Relaxed crystal structures

Sr2Rh5B4 (Fmmm), relaxed in PBE:
{"group": "Fmmm", "cell": {"a": 5.568, "b": 10.126, "c": 11.296}, "sites": [["Sr", "8i", 0, 0, 0.3556], ["Rh", "4a", 0, 0, 0], ["Rh", "8e", 0.25, 0.25, 0], ["Rh", "8f", 0.25, 0.25, 0.25], ["B", "16m", 0, 0.1649, 0.128]]}

TaRhB (Pnma), relaxed in PBE:
{"group": "Pnma", "cell": {"a": 6.137, "b": 3.436, "c": 7.052}, "sites": [["Ta", "4c", 0.0241, 0.25, 0.1768], ["Rh", "4c", 0.1527, 0.25, 0.5606], ["B", "4c", 0.7604, 0.25, 0.6297]]}

LuRh4B4 (P42/nmc), relaxed in PBE:
{"group": "P4_2/nmc", "origin": 1, "cell": {"a": 5.312, "c": 7.413}, "sites": [["Lu", "2b", 0, 0, 0.5], ["Rh", "8g", 0, 0.2486, 0.1466], ["B", "8g", 0, 0.3308, 0.8522]]}

ScRhB4 (Cmmm), relaxed in PBE:
{"group": "Cmmm", "cell": {"a": 7.252, "b": 9.189, "c": 3.425}, "sites": [["Sc", "4i", 0, 0.2972, 0], ["Rh", "4g", 0.1905, 0, 0], ["B", "4j", 0, 0.0943, 0.5], ["B", "4h", 0.3823, 0, 0.5], ["B", "8q", 0.2223, 0.1606, 0.5]]}

V3RhB4 (Pmmm), relaxed in PBE:
{"group": "Pmmm", "cell": {"a": 3.046, "b": 2.957, "c": 8.265}, "sites": [["Rh", "1a", 0, 0, 0], ["V", "2t", 0.5, 0.5, 0.2029], ["V", "1d", 0.5, 0, 0.5], ["B", "2q", 0, 0, 0.2822], ["B", "2r", 0, 0.5, 0.3943]]}

Ti3RhB4 (Pmmm), relaxed in PBE:
{"group": "Pmmm", "cell": {"a": 3.259, "b": 3.023, "c": 8.249}, "sites": [["Rh", "1a", 0, 0, 0], ["Ti", "2t", 0.5, 0.5, 0.1934], ["Ti", "1d", 0.5, 0, 0.5], ["B", "2q", 0, 0, 0.2837], ["B", "2r", 0, 0.5, 0.3933]]}

Ti7Rh2B10 (Cmmm), relaxed in PBE:
{"group": "Cmmm", "cell": {"a": 3.032, "b": 38.232, "c": 3.25}, "sites": [["Ti", "2a", 0, 0, 0], ["Ti", "4i", 0, 0.081, 0], ["Ti", "4i", 0, 0.3531, 0], ["Ti", "4i", 0, 0.2155, 0], ["Rh", "4j", 0, 0.4618, 0.5], ["B", "4j", 0, 0.3995, 0.5], ["B", "4j", 0, 0.1241, 0.5], ["B", "4j", 0, 0.17, 0.5], ["B", "4j", 0, 0.3071, 0.5], ["B", "4j", 0, 0.2614, 0.5]]}

Ti2Rh6B (Fm-3m), relaxed in PBE:
{"group": "Fm-3m", "cell": {"a": 7.889}, "sites": [["Ti", "8c", 0.25, 0.25, 0.25], ["Rh", "24e", 0.2581, 0, 0], ["B", "4a", 0, 0, 0]]}
